Relaxed crystal structures

TiMoGaC (P-3m1), relaxed in r2SCAN:
{"group": "P-3m1", "cell": {"a": 3.062, "c": 13.175}, "sites": [["Ti", "2d", "1/3", "2/3", 0.087], ["Mo", "2d", "1/3", "2/3", 0.4121], ["Ga", "2d", "1/3", "2/3", 0.7482], ["C", "1a", 0, 0, 0], ["C", "1b", 0, 0, 0.5]]}
